Relaxed structures from a DFT study of interstitial H near the interface of Al2O3 on GaN(0001)

They can include metastable forms and reference structures, such as a clean host or a free molecule. Learned potentials proposed many of the starting structures, and made any amorphous part.

A periodic cell (Al52Ga75H5N75O79, net moment 1 μB), relaxed in r2SCAN:
286
Lattice="11.4785 0 0 -0.4415 11.47 0 -0.3313 -0.3754 23.6772" pbc="T T T"
N 7.861 5.499 0.042
N 0.794 10.076 0.041
N 8.743 2.459 0.112
N 2.526 4.003 0.077
N 10.952 4.788 0.135
N 6.541 0.174 0.233
N 0.338 1.686 0.193
N 4.748 6.265 0.171
N 6.963 8.556 0.152
N 3.907 9.364 0.19
N 1.684 7.059 0.255
N 10.042 7.831 0.296
N 9.156 10.89 0.283
Ga 5.162 1.486 0.676
Ga 2.162 2.193 0.701
Ga 7.357 3.74 0.679
Ga 2.546 10.625 0.744
Ga 10.476 3.008 0.774
Ga 4.313 4.467 0.752
Ga 1.227 5.24 0.804
Ga 9.572 6.004 0.812
Ga 6.555 6.752 0.774
Ga 3.481 7.572 0.821
Ga 0.34 8.35 0.841
Ga 5.67 9.83 0.828
Ga 10.968 11.333 0.798
Ga 8.302 0.733 0.852
Ga 8.683 9.085 0.889
N 5.186 1.443 2.665
N 2.114 2.202 2.672
N 10.504 2.972 2.724
N 7.398 3.73 2.678
N 4.307 4.49 2.714
N 1.229 5.263 2.746
N 6.531 6.788 2.733
N 2.541 10.623 2.708
N 10.955 11.374 2.74
N 8.289 0.693 2.778
N 9.612 6.016 2.76
N 3.437 7.563 2.757
N 0.354 8.329 2.773
N 8.724 9.092 2.81
N 5.649 9.856 2.764
Ga 3.433 0.936 3.343
Ga 5.641 3.216 3.334
Ga 6.509 0.186 3.369
Ga 0.355 1.697 3.36
Ga 8.728 2.485 3.373
Ga 2.55 3.976 3.362
Ga 10.943 4.749 3.39
Ga 7.84 5.499 3.365
Ga 4.763 6.273 3.359
Ga 1.674 7.043 3.397
Ga 10.058 7.803 3.395
Ga 6.956 8.569 3.408
Ga 3.87 9.358 3.373
Ga 0.797 10.112 3.404
Ga 9.181 10.885 3.4
N 6.519 0.181 5.318
N 3.424 0.935 5.303
N 0.348 1.691 5.318
N 8.741 2.469 5.329
N 5.644 3.223 5.295
N 2.54 3.981 5.321
N 10.943 4.747 5.343
N 7.848 5.515 5.316
N 4.759 6.289 5.313
N 1.664 7.04 5.344
N 10.062 7.806 5.344
N 6.966 8.587 5.35
N 3.867 9.355 5.324
N 0.784 10.104 5.347
N 9.185 10.88 5.347
Ga 5.186 1.447 5.95
Ga 4.315 4.498 5.928
Ga 11.391 -0.085 5.994
Ga 8.289 0.68 5.964
Ga 2.104 2.199 5.975
Ga 10.509 2.961 5.981
Ga 7.407 3.736 5.955
Ga 1.225 5.258 5.99
Ga 9.611 6.022 5.969
Ga 6.53 6.794 5.953
Ga 3.432 7.566 5.953
Ga 0.345 8.319 5.99
Ga 8.746 9.091 5.977
Ga 5.634 9.869 5.961
Ga 2.545 10.628 5.976
N -0.074 -0.097 7.949
N 8.292 0.668 7.917
N 5.175 1.45 7.896
N 2.096 2.198 7.936
N 10.519 2.95 7.942
N 7.414 3.738 7.905
N 4.313 4.51 7.871
N 9.607 6.019 7.919
N 6.541 6.813 7.897
N 3.426 7.573 7.902
N 0.347 8.311 7.942
N 8.765 9.089 7.926
N 5.632 9.881 7.908
N 2.533 10.628 7.924
N 1.217 5.258 7.961
Ga 8.737 2.45 8.544
Ga 5.634 3.233 8.506
Ga 2.571 3.977 8.543
Ga 4.768 6.299 8.49
Ga 6.978 8.616 8.517
Ga 3.863 9.363 8.541
Ga 6.511 0.203 8.558
Ga 3.423 0.93 8.584
Ga 0.349 1.667 8.63
Ga 10.904 4.747 8.581
Ga 7.843 5.527 8.559
Ga 1.677 7.055 8.577
Ga 10.066 7.787 8.587
Ga 0.79 10.082 8.613
Ga 9.194 10.879 8.579
N 5.63 3.255 10.433
N 4.78 6.322 10.412
N 6.988 8.667 10.448
N 6.485 0.252 10.505
N 3.399 0.926 10.539
N 8.739 2.452 10.482
N 2.6 3.976 10.504
N 7.814 5.534 10.522
N 10.07 7.753 10.541
N 3.853 9.376 10.481
N 9.216 10.887 10.526
N 0.345 1.635 10.626
N 10.875 4.744 10.556
N 1.697 7.03 10.561
N 0.802 10.02 10.577
Ga 7.392 3.72 11.05
Ga 1.224 5.217 11.004
Ga 10.475 2.928 11.142
Ga 4.376 4.559 11.069
Ga 6.51 6.87 11.07
Ga 3.489 7.588 11.087
Ga 8.773 9.111 11.092
Ga 5.632 9.924 11.061
Ga 8.279 0.669 11.179
Ga 5.144 1.523 11.172
Ga 2.122 2.214 11.2
Ga 2.538 10.613 11.207
Ga 9.535 6.021 11.276
Ga 0.339 8.239 11.254
Ga -0.511 11.271 11.297
H 8.31 0.612 12.713
O 1.103 5.034 12.836
O 6.582 7.388 12.834
O 4.782 1.948 12.947
O 7.316 3.373 12.874
O 4.773 4.787 12.912
O 3.879 7.512 12.889
O 9.073 8.967 12.921
O 5.335 10.001 12.877
O 1.835 2.458 13.038
O 10.395 3.009 13.08
O 9.035 6.136 13.135
O -0.248 10.709 13.091
O 2.557 10.84 13.09
O 0.226 7.859 13.163
Al 5.603 3.319 13.742
Al 8.14 7.677 13.661
Al 0.512 3.594 13.788
Al 5.294 8.387 13.805
Al 8.729 2.91 13.883
Al 4.026 6.071 13.918
Al 0.838 6.384 13.938
Al 4.166 10.899 13.937
Al 10.569 9.206 14.069
Al 1.131 11.146 14.302
Al 2.851 2.407 14.513
O 8.651 1.339 14.75
O -0.289 5.24 14.83
O 2.426 6.205 14.762
Al 9.342 5.744 14.915
O 6.965 8.627 14.851
O 5.533 0.476 15.009
O 4.117 3.612 14.991
O 4.25 9.426 14.973
O 5.081 6.863 15.062
O 9.652 7.633 15.103
O 0.413 0.797 15.158
O 3.044 0.754 15.215
O 6.646 2.985 15.225
O 8.975 4.024 15.182
O 0.713 9.636 15.234
O 9.442 10.252 15.215
Al 10.143 0.509 15.363
O 1.365 3.153 15.352
Al 7.021 1.182 15.588
O 7.528 5.95 15.648
Al 7.959 9.647 15.939
Al 6.5 7.325 16.124
Al 7.458 4.23 16.284
Al 4.496 0.849 16.497
Al 2.418 6.502 16.509
Al 0.629 1.981 16.621
Al -0.16 5.076 16.636
O 7.251 11.1 16.555
Al 4.34 3.974 16.72
Al 4.071 9.167 16.662
O 10.328 1.447 16.838
O 2.588 8.226 16.847
O 0.741 6.514 16.899
Al 0.978 9.112 16.891
O 9.726 5.837 16.959
Al 9.623 7.624 17.023
O 7.97 8.281 17.082
O 6.146 1.447 17.205
O 3.817 2.379 17.277
O 5.329 8.064 17.349
O 5.919 4.535 17.363
O 3.224 5.222 17.413
O 10.768 8.919 17.439
O -0.004 3.561 17.505
O 3.974 10.763 17.461
O 8.498 3.829 17.768
Al 9.554 2.467 18.018
Al 7.143 0.373 18.075
O 1.522 1.38 18.08
O 1.555 9.862 18.478
Al 9.054 5.37 18.692
O 8.491 1.194 18.754
Al 3.297 2.326 18.964
O 9.695 7.241 19.003
Al 5.072 7.683 19.063
Al 10.271 9.314 19.124
Al 1.535 -0.008 19.202
Al 5.889 4.642 19.191
O 2.132 3.68 19.348
O 5.905 10.802 19.252
O -0.627 11.034 19.33
Al 0.303 3.486 19.388
O 10.701 4.977 19.432
Al 2.926 5.325 19.373
O 4.647 6.016 19.418
O 3.746 8.817 19.424
O 8.682 10.134 19.359
Al 4.09 10.657 19.36
O 10.546 2.221 19.501
O 1.67 6.645 19.456
O 3.393 0.611 19.609
Al 9.858 0.514 19.68
O 4.807 3.276 19.667
O 7.531 5.213 19.704
Al 1.945 8.448 19.652
Al -0.201 6.673 19.815
O 6.497 8.102 19.937
Al 7.112 9.694 19.866
O 0.116 8.508 20.087
H 1.021 1.491 20.802
O 1.183 11.111 21.15
O 6.735 2.09 21.343
O 0.534 3.69 21.312
O 3.048 5.137 21.3
O 3.985 10.617 21.326
O 9.325 0.636 21.415
O 5.804 4.774 21.535
O 2.046 8.612 21.48
O 3.427 2.292 21.567
Al 5.243 2.945 21.556
O 8.96 3.865 21.585
O 10.773 6.329 21.558
O 7.24 9.764 21.637
Al 3.182 0.459 21.68
Al 7.597 5.134 21.65
O 8.013 6.922 21.728
O 4.832 7.641 21.745
O 10.021 9.258 21.744
Al 0.474 9.542 21.777
Al 8.348 2.139 21.902
Al 2.237 3.644 21.862
Al 10.596 4.539 21.936
Al 6.628 8.074 21.889
Al 4.476 5.897 21.986
Al 3.665 8.999 22.013
Al 9.616 7.527 22.149
Al 8.764 10.482 22.142
H -0.017 1.292 22.849
H 6.244 -0.231 22.889
H 1.352 6.711 22.912
N 3.095 0.51 23.652
N 5.265 2.867 23.656

A periodic cell (Al52Ga75H5N75O79, net moment 1 μB), relaxed in r2SCAN:
286
Lattice="11.4785 0 0 -0.4415 11.47 0 -0.3313 -0.3754 23.6772" pbc="T T T"
N 7.926 5.471 0.009
N 0.818 10.088 0.024
N 8.776 2.438 0.142
N 2.562 3.999 0.058
N 11.004 4.77 0.101
N 7 8.54 0.136
N 6.571 0.166 0.224
N 0.367 1.68 0.182
N 4.789 6.264 0.163
N 1.724 7.06 0.237
N 3.935 9.37 0.178
N 10.089 7.822 0.267
N 9.184 10.876 0.28
Ga 5.192 1.479 0.677
Ga 2.185 2.194 0.707
Ga 7.39 3.731 0.693
Ga 2.572 10.629 0.742
Ga 10.519 3 0.78
Ga 4.343 4.471 0.753
Ga 1.268 5.242 0.801
Ga 9.63 5.994 0.797
Ga 6.602 6.735 0.764
Ga 3.518 7.574 0.817
Ga 0.38 8.353 0.829
Ga 5.703 9.818 0.824
Ga 10.996 11.333 0.803
Ga 8.327 0.709 0.874
Ga 8.722 9.063 0.883
N 5.213 1.441 2.656
N 2.139 2.202 2.668
N 10.533 2.97 2.721
N 7.423 3.727 2.673
N 4.335 4.488 2.706
N 1.259 5.262 2.735
N 9.646 6.01 2.741
N 6.566 6.78 2.718
N 3.468 7.562 2.748
N 2.568 10.624 2.699
N 10.98 11.372 2.738
N 8.315 0.684 2.787
N 0.385 8.329 2.76
N 8.754 9.083 2.8
N 5.679 9.85 2.755
Ga 3.459 0.936 3.345
Ga 5.665 3.213 3.338
Ga 6.531 0.18 3.375
Ga 0.382 1.694 3.366
Ga 8.756 2.481 3.376
Ga 2.577 3.975 3.364
Ga 10.974 4.747 3.391
Ga 7.874 5.496 3.363
Ga 4.794 6.271 3.356
Ga 1.704 7.043 3.394
Ga 10.091 7.798 3.392
Ga 6.986 8.562 3.404
Ga 3.897 9.357 3.372
Ga 0.824 10.111 3.404
Ga 9.209 10.876 3.406
N 6.538 0.179 5.32
N 3.447 0.934 5.302
N 0.371 1.69 5.32
N 8.763 2.467 5.328
N 5.665 3.221 5.295
N 2.563 3.981 5.319
N 10.967 4.746 5.341
N 7.873 5.514 5.311
N 4.783 6.287 5.308
N 1.688 7.04 5.34
N 10.087 7.804 5.339
N 6.989 8.584 5.345
N 3.889 9.355 5.322
N 0.808 10.104 5.345
N 9.208 10.877 5.349
Ga 4.336 4.498 5.929
Ga -0.065 -0.086 5.998
Ga 8.31 0.678 5.965
Ga 5.207 1.445 5.955
Ga 2.127 2.199 5.978
Ga 10.531 2.96 5.983
Ga 7.428 3.735 5.954
Ga 1.248 5.258 5.99
Ga 9.635 6.021 5.968
Ga 6.552 6.792 5.951
Ga 3.455 7.566 5.953
Ga 0.368 8.319 5.989
Ga 8.768 9.087 5.976
Ga 5.655 9.866 5.962
Ga 2.567 10.628 5.978
N 8.308 0.669 7.918
N 5.189 1.451 7.903
N 2.113 2.2 7.94
N 10.533 2.951 7.946
N 7.428 3.739 7.904
N 4.327 4.511 7.874
N 9.624 6.021 7.918
N 6.555 6.813 7.896
N 3.442 7.576 7.905
N 0.363 8.316 7.945
N 8.781 9.091 7.927
N 5.646 9.882 7.911
N 2.549 10.631 7.929
N -0.058 -0.094 7.955
N 1.234 5.26 7.963
Ga 8.75 2.452 8.541
Ga 5.648 3.236 8.507
Ga 2.585 3.977 8.547
Ga 4.781 6.299 8.489
Ga 6.993 8.615 8.511
Ga 3.877 9.365 8.544
Ga 6.527 0.203 8.557
Ga 3.436 0.933 8.59
Ga 0.366 1.671 8.633
Ga 10.921 4.748 8.578
Ga 7.858 5.527 8.553
Ga 1.692 7.056 8.574
Ga 10.082 7.788 8.583
Ga 0.807 10.086 8.617
Ga 9.209 10.882 8.576
N 5.639 3.261 10.437
N 4.787 6.322 10.417
N 7 8.666 10.447
N 6.5 0.251 10.51
N 8.745 2.457 10.483
N 2.608 3.975 10.515
N 7.824 5.536 10.518
N 10.08 7.758 10.542
N 3.861 9.382 10.493
N 9.226 10.892 10.528
N 3.408 0.932 10.553
N 0.357 1.642 10.639
N 10.884 4.746 10.558
N 1.704 7.033 10.565
N 0.814 10.029 10.591
Ga 7.399 3.726 11.049
Ga 1.232 5.219 10.997
Ga 10.48 2.932 11.135
Ga 4.38 4.561 11.074
Ga 6.519 6.87 11.056
Ga 3.494 7.589 11.083
Ga 8.783 9.114 11.08
Ga 5.646 9.923 11.052
Ga 8.291 0.674 11.175
Ga 5.159 1.526 11.168
Ga 2.131 2.219 11.221
Ga 0.349 8.245 11.245
Ga 2.547 10.625 11.219
Ga 9.543 6.023 11.263
Ga -0.505 11.281 11.294
H 8.331 0.641 12.714
O 1.107 5.042 12.838
O 6.572 7.376 12.829
O 4.814 1.934 12.944
O 7.309 3.392 12.882
O 4.731 4.773 12.939
O 3.864 7.51 12.894
O 9.066 8.974 12.919
O 5.358 9.983 12.878
O 1.822 2.468 13.077
O 10.383 3.011 13.086
O 9.021 6.142 13.13
O -0.259 10.73 13.104
O 2.564 10.884 13.13
O 0.224 7.885 13.173
Al 8.129 7.68 13.641
Al 5.586 3.318 13.738
Al 0.487 3.611 13.781
Al 5.29 8.362 13.795
Al 8.718 2.908 13.874
Al 3.994 6.073 13.925
Al 0.826 6.399 13.919
Al 4.193 10.864 13.917
Al 10.559 9.214 14.053
Al 1.115 11.184 14.304
Al 2.79 2.442 14.577
O 8.62 1.348 14.777
O -0.312 5.264 14.807
O 2.396 6.224 14.781
O 6.955 8.611 14.849
Al 9.321 5.744 14.893
O 5.455 0.482 15.025
O 4.093 3.586 15.041
O 4.243 9.405 14.966
O 5.068 6.85 15.06
O 9.653 7.63 15.101
O 0.36 0.829 15.155
O 6.622 2.988 15.226
O 8.973 4.014 15.189
O 9.417 10.234 15.217
O 2.935 0.819 15.331
O 0.705 9.692 15.251
Al 10.1 0.484 15.352
O 1.298 3.194 15.396
Al 6.963 1.184 15.574
O 7.516 5.943 15.634
Al 7.933 9.633 15.941
Al 6.485 7.311 16.113
Al 7.438 4.235 16.272
Al 4.432 0.867 16.521
Al 2.386 6.5 16.53
O 7.197 11.086 16.538
Al 0.565 1.955 16.62
Al -0.196 5.025 16.593
Al 4.045 9.153 16.653
Al 4.329 3.967 16.761
O 10.293 1.306 16.9
O 9.713 5.827 16.948
O 2.53 8.238 16.865
Al 0.972 9.204 16.906
O 0.745 6.381 17.002
Al 9.627 7.616 16.992
O 7.969 8.265 17.081
O 6.103 1.456 17.201
O 5.313 8.059 17.337
O 3.775 2.387 17.385
O 5.924 4.532 17.378
O 3.269 5.269 17.422
O 10.779 8.9 17.442
O 3.956 10.754 17.446
O -0.181 3.483 17.453
O 8.469 3.827 17.761
Al 9.506 2.46 17.912
Al 7.093 0.364 18.051
O 1.224 1.563 18.314
O 1.545 9.947 18.488
O 8.452 1.197 18.728
Al 9.114 5.367 18.68
O 9.728 7.209 19.005
Al 3.488 2.392 19.144
Al 5.076 7.684 19.053
Al 10.263 9.26 19.133
Al 0.459 3.369 19.247
Al 5.965 4.663 19.202
O 5.881 10.797 19.244
Al 1.483 0.046 19.265
O 2.24 3.727 19.313
O 8.643 10.094 19.293
Al 4.055 10.661 19.336
O -0.676 11.019 19.342
O 10.792 4.917 19.391
Al 2.968 5.377 19.367
O 4.699 6.011 19.43
O 3.744 8.82 19.395
O 3.362 0.625 19.548
O 1.725 6.675 19.473
Al 9.733 0.366 19.625
O 10.419 2.293 19.561
Al 1.949 8.48 19.642
O 4.965 3.269 19.718
O 7.612 5.191 19.723
Al -0.139 6.635 19.775
O 6.512 8.078 19.919
Al 7.08 9.681 19.856
O 0.138 8.495 20.058
H 9.881 2.807 20.211
O 1.569 -0.242 21.149
O 0.586 3.545 21.243
O 3.083 5.14 21.298
O 3.967 10.638 21.29
O 9.306 0.596 21.374
O 6.764 2.048 21.374
O 3.435 2.295 21.46
O 9.066 3.748 21.512
O 5.861 4.79 21.545
O 10.82 6.281 21.519
O 2.055 8.69 21.457
Al 5.314 2.958 21.609
O 7.252 9.75 21.617
Al 3.171 0.463 21.692
Al 7.661 5.119 21.653
O 8.059 6.913 21.708
O 4.846 7.654 21.727
O 10.034 9.251 21.695
Al 0.49 9.605 21.771
Al 2.268 3.647 21.858
Al 10.698 4.491 21.909
Al 6.659 8.053 21.886
Al 8.351 2.07 21.97
Al 4.514 5.903 21.985
Al 3.684 9.018 22.008
Al 9.673 7.502 22.12
Al 8.775 10.452 22.153
H 0.026 1.281 22.838
H 6.28 -0.232 22.881
H 1.391 6.712 22.894
N 3.123 0.52 23.636
N 5.291 2.866 23.639

A periodic cell (Al52Ga75H5N75O79, net moment 1 μB), relaxed in r2SCAN:
286
Lattice="11.4785 0 0 -0.4415 11.47 0 -0.3313 -0.3754 23.6772" pbc="T T T"
N 3.446 0.884 0.003
N 2.551 3.982 0.05
N 7.889 5.488 0.04
N 8.771 2.449 0.124
N 10.979 4.764 0.145
N 6.983 8.559 0.139
N 0.813 10.019 0.123
N 6.562 0.17 0.233
N 0.355 1.667 0.222
N 4.766 6.266 0.161
N 3.929 9.367 0.189
N 1.704 7.038 0.266
N 10.056 7.81 0.32
N 9.179 10.884 0.289
Ga 5.187 1.477 0.695
Ga 2.17 2.188 0.73
Ga 7.382 3.731 0.69
Ga 4.328 4.468 0.749
Ga 10.499 2.991 0.805
Ga 1.254 5.218 0.817
Ga 9.594 5.982 0.834
Ga 6.578 6.75 0.773
Ga 3.498 7.569 0.828
Ga 5.693 9.826 0.84
Ga 2.564 10.61 0.785
Ga 10.988 11.314 0.835
Ga 8.322 0.724 0.868
Ga 0.351 8.303 0.899
Ga 8.7 9.079 0.901
N 5.196 1.438 2.669
N 2.121 2.195 2.686
N 10.509 2.962 2.744
N 7.401 3.721 2.676
N 4.316 4.483 2.704
N 6.541 6.782 2.729
N 2.552 10.614 2.731
N 8.297 0.684 2.787
N 1.241 5.248 2.752
N 9.619 6.001 2.772
N 3.446 7.557 2.759
N 0.359 8.306 2.812
N 8.73 9.083 2.818
N 5.659 9.849 2.768
N 10.962 11.361 2.765
Ga 5.647 3.211 3.345
Ga 6.516 0.179 3.382
Ga 3.443 0.93 3.36
Ga 0.361 1.687 3.381
Ga 8.73 2.477 3.389
Ga 2.562 3.967 3.378
Ga 10.952 4.739 3.407
Ga 7.843 5.49 3.377
Ga 4.773 6.266 3.365
Ga 1.688 7.025 3.418
Ga 10.057 7.789 3.419
Ga 6.962 8.561 3.42
Ga 3.882 9.347 3.391
Ga 0.804 10.097 3.424
Ga 9.184 10.875 3.42
N 6.515 0.173 5.326
N 3.425 0.927 5.313
N 0.345 1.683 5.332
N 8.732 2.463 5.34
N 5.641 3.217 5.3
N 2.542 3.974 5.331
N 7.841 5.507 5.325
N 4.759 6.28 5.316
N 3.868 9.344 5.335
N 10.94 4.741 5.355
N 1.666 7.029 5.358
N 10.055 7.797 5.36
N 6.961 8.578 5.359
N 0.782 10.092 5.36
N 9.177 10.871 5.361
Ga 4.316 4.493 5.939
Ga 8.282 0.674 5.977
Ga 5.185 1.442 5.958
Ga 2.102 2.191 5.983
Ga 10.501 2.954 5.988
Ga 7.399 3.73 5.971
Ga 1.222 5.25 6
Ga 9.603 6.013 5.981
Ga 6.524 6.787 5.968
Ga 3.433 7.555 5.966
Ga 0.341 8.307 5.998
Ga 8.737 9.082 5.992
Ga 5.632 9.863 5.975
Ga 2.544 10.617 5.98
Ga 10.944 11.373 5.999
N -0.091 -0.109 7.948
N 8.274 0.664 7.929
N 5.165 1.449 7.903
N 2.084 2.19 7.943
N 10.496 2.946 7.946
N 7.393 3.735 7.924
N 4.305 4.507 7.883
N 9.587 6.014 7.929
N 6.524 6.811 7.914
N 3.415 7.565 7.914
N 0.332 8.301 7.949
N 8.746 9.082 7.939
N 5.619 9.881 7.921
N 2.522 10.617 7.924
N 1.2 5.253 7.968
Ga 5.614 3.226 8.526
Ga 2.558 3.975 8.534
Ga 4.753 6.294 8.507
Ga 6.959 8.615 8.533
Ga 3.852 9.356 8.546
Ga 6.493 0.203 8.573
Ga 3.416 0.916 8.573
Ga 0.324 1.658 8.612
Ga 8.716 2.445 8.551
Ga 10.885 4.742 8.58
Ga 7.824 5.526 8.573
Ga 1.663 7.049 8.581
Ga 10.049 7.782 8.592
Ga 0.777 10.074 8.606
Ga 9.177 10.873 8.579
N 4.755 6.317 10.437
N 6.452 0.265 10.526
N 3.388 0.906 10.528
N 8.706 2.448 10.493
N 5.596 3.247 10.466
N 2.58 3.974 10.492
N 7.784 5.536 10.542
N 10.043 7.753 10.546
N 6.957 8.672 10.469
N 3.836 9.373 10.485
N 9.19 10.882 10.522
N 0.304 1.622 10.603
N 10.844 4.741 10.556
N 1.677 7.023 10.57
N 0.783 10.011 10.565
Ga 1.197 5.208 10.983
Ga 2.092 2.191 11.106
Ga 10.444 2.923 11.124
Ga 7.364 3.719 11.056
Ga 4.343 4.557 11.086
Ga 6.482 6.878 11.085
Ga 3.464 7.593 11.09
Ga 8.748 9.11 11.089
Ga 5.601 9.939 11.081
Ga 8.255 0.66 11.187
Ga 5.098 1.523 11.196
Ga 0.315 8.236 11.25
Ga 2.513 10.597 11.202
Ga 9.511 6.025 11.28
Ga -0.536 11.254 11.277
H 8.286 0.562 12.714
O 1.07 4.984 12.818
O 1.853 2.376 12.935
O 7.276 3.366 12.884
O 6.521 7.405 12.858
O 3.857 7.562 12.902
O 9.026 8.968 12.924
O 5.281 10.069 12.894
O 4.653 1.995 13.009
O 4.742 4.784 12.953
O 10.384 3.006 13.077
O 8.984 6.157 13.149
O 0.189 7.819 13.147
O -0.279 10.632 13.056
O 2.51 10.82 13.083
Al 0.576 3.474 13.668
Al 8.085 7.693 13.661
Al 5.6 3.337 13.786
Al 5.256 8.463 13.809
Al 8.712 2.954 13.891
Al 4.039 6.117 13.899
Al 0.833 6.351 13.897
Al 4.094 10.975 13.988
Al 10.529 9.179 14.056
Al 2.993 2.327 14.323
Al 1.075 11.079 14.268
O 8.613 1.357 14.696
O 2.43 6.159 14.718
O -0.305 5.365 14.876
Al 9.348 5.788 14.905
O 6.931 8.656 14.864
O 5.546 0.524 15.034
O 0.374 0.831 14.989
O 4.256 9.491 14.998
O 4.161 3.518 15.062
O 5.035 6.89 15.107
O 9.588 7.678 15.12
O 3.109 0.709 15.164
O 6.678 3.019 15.245
O 1.45 3.156 15.196
O 8.963 4.082 15.181
O 0.659 9.561 15.22
O 9.418 10.29 15.198
Al 10.123 0.551 15.264
Al 7.03 1.219 15.597
O 7.521 5.997 15.726
Al 7.938 9.696 15.922
Al 6.468 7.367 16.139
Al 7.459 4.265 16.305
Al 0.611 2.091 16.392
Al 2.524 6.508 16.438
Al 4.494 0.898 16.526
Al -0.119 5.244 16.645
O 7.254 11.145 16.566
O 10.306 1.628 16.66
Al 4.096 9.218 16.679
Al 4.317 3.916 16.777
O 0.791 6.755 16.813
O 2.698 8.199 16.78
Al 0.933 8.767 16.792
O 9.754 5.92 17.021
Al 9.543 7.69 17.022
O 7.927 8.369 17.118
O 6.167 1.496 17.23
O 0.163 3.702 17.43
O 5.906 4.515 17.399
O 3.193 5.207 17.417
O 5.343 8.112 17.381
O 3.833 2.351 17.459
O 10.72 8.937 17.451
O 3.974 10.806 17.506
O 1.447 1.242 17.631
O 8.532 3.864 17.777
Al 9.559 2.474 17.97
Al 7.16 0.414 18.087
O 1.529 9.683 18.35
Al 1.61 -0.089 18.614
O 8.566 1.183 18.735
Al 9.08 5.399 18.71
O 9.7 7.287 19.09
Al 5.093 7.703 19.084
Al 3.474 2.345 19.211
Al 5.939 4.667 19.213
Al 10.331 9.278 19.159
Al 0.354 3.534 19.309
O 5.939 10.823 19.268
O 10.664 2.209 19.373
O 2.191 3.633 19.363
O 10.737 5 19.412
Al 2.935 5.33 19.358
O 4.663 6.021 19.409
O 3.753 8.835 19.445
O 8.8 10.191 19.391
Al 4.097 10.664 19.383
O -0.423 11.077 19.439
O 1.666 6.635 19.451
O 3.162 0.515 19.551
Al 9.955 0.534 19.668
O 7.568 5.236 19.72
Al 1.956 8.436 19.654
O 4.947 3.258 19.759
Al 7.192 9.715 19.838
Al -0.199 6.677 19.866
O 6.537 8.132 19.928
O 0.155 8.503 20.141
H 0.841 -0.033 20.784
O 0.547 3.643 21.272
O 3.077 5.13 21.28
O 3.938 10.671 21.311
O 9.429 0.655 21.407
O 6.803 2.057 21.36
O 3.388 2.246 21.422
O 1.428 -0.277 21.543
O 2.073 8.666 21.48
Al 5.35 2.955 21.621
O 9.001 3.856 21.574
O 5.847 4.796 21.55
O 10.798 6.305 21.588
O 7.295 9.784 21.613
Al 7.639 5.142 21.679
O 8.032 6.929 21.732
O 4.853 7.659 21.718
Al 3.13 0.459 21.763
Al 2.24 3.645 21.841
O 10.05 9.235 21.78
Al 8.412 2.132 21.926
Al 6.661 8.096 21.883
Al 0.47 9.44 21.908
Al 10.636 4.504 21.957
Al 4.5 5.907 21.985
Al 3.697 9.021 22.022
Al 9.629 7.503 22.182
Al 8.811 10.495 22.152
H 6.278 -0.223 22.889
H -0.009 1.268 22.88
H 1.354 6.686 22.923
N 5.277 2.858 23.629
